Relaxed surfaces of BiNb4W5 (P4/m)

Miller indices refer to the conventional cell with roughly a = 7.3 Å, c = 3.3 Å. A slab's termination, or an adsorbate's site, needn't be the most stable one. Unless it was free, the lattice is the bulk crystal's, which may come from another functional.

A (100) slab (4 Bi, 16 Nb and 20 W atoms), relaxed in r2SCAN:
40
Lattice="6.6014 0 0 0 7.2711 0 0 0 29.3222" pbc="T T F"
Bi 0 7.192 7.364
Nb 1.673 2.296 8.341
Nb 4.928 2.296 8.341
W 0 4.319 8.968
W 3.301 4.292 9.032
Nb 1.73 6.441 9.608
Nb 4.872 6.441 9.608
W 0 1.476 10.274
W 3.301 1.473 10.307
W 1.647 3.634 11.063
W 4.955 3.634 11.063
W 0 5.774 11.715
W 3.301 5.78 11.77
Nb 1.637 0.76 12.351
Nb 4.964 0.76 12.351
W 0 2.892 13.177
W 3.301 2.891 13.188
Nb 1.643 4.981 13.884
Nb 4.958 4.981 13.884
Bi 3.301 7.267 14.645
Bi 0 0.004 14.677
Nb 1.657 2.29 15.438
Nb 4.944 2.29 15.438
W 0 4.38 16.134
W 3.301 4.379 16.146
Nb 1.664 6.511 16.971
Nb 4.938 6.511 16.971
W 0 1.491 17.553
W 3.301 1.497 17.607
W 1.654 3.637 18.259
W 4.947 3.637 18.259
W 0 5.799 19.015
W 3.301 5.795 19.048
Nb 1.571 0.83 19.714
Nb 5.03 0.83 19.714
W 0 2.98 20.291
W 3.301 2.953 20.355
Nb 1.627 4.975 20.981
Nb 4.974 4.975 20.981
Bi 3.301 0.079 21.959

A (100) slab (2 Bi, 8 Nb and 10 W atoms), relaxed in r2SCAN with the first 8 atoms held:
20
Lattice="3.3007 0 0 0 7.2711 0 0 0 28.5275" pbc="T T F"
W 0 5.773 11.75
Nb 1.65 0.795 12.365
W 0 2.911 13.163
Nb 1.65 4.975 13.866
Bi 0 0 14.661
Nb 1.65 2.297 15.456
W 0 4.36 16.16
Nb 1.65 6.476 16.958
Bi 0 7.13 7.26
Nb 1.65 2.306 8.306
W 0 4.357 8.94
Nb 1.65 6.455 9.662
W 0 1.496 10.272
W 1.65 3.638 11.027
W 0 1.474 17.607
W 1.65 3.627 18.268
W 0 5.789 19.025
Nb 1.65 0.835 19.734
W 0 2.985 20.32
Nb 1.65 4.975 20.948

A (110) slab (3 Bi, 12 Nb and 15 W atoms), relaxed in r2SCAN:
30
Lattice="3.3007 0 0 0 10.2829 0 0 0 30.974" pbc="T T F"
Nb 1.65 1.119 7.698
W 0 9.495 8.514
Nb 1.65 7.525 9.377
W 0 2.022 9.538
Bi 0 5.021 9.771
W 1.65 0.086 10.515
W 0 8.266 11.367
Nb 1.65 3.109 11.497
Nb 1.65 6.132 12.369
W 0 1.028 12.499
Nb 1.65 9.154 13.374
W 0 4.159 13.484
W 0 7.123 14.433
Nb 1.65 2.195 14.475
Bi 0 0 15.487
W 1.65 5.141 15.487
W 0 3.16 16.541
Nb 1.65 8.088 16.499
W 0 6.124 17.49
Nb 1.65 1.129 17.6
W 0 9.255 18.475
Nb 1.65 4.151 18.605
Nb 1.65 7.174 19.477
W 0 2.017 19.607
W 1.65 10.197 20.459
Bi 0 5.262 21.203
W 0 8.261 21.436
Nb 1.65 2.758 21.597
W 0 0.788 22.46
Nb 1.65 9.164 23.276
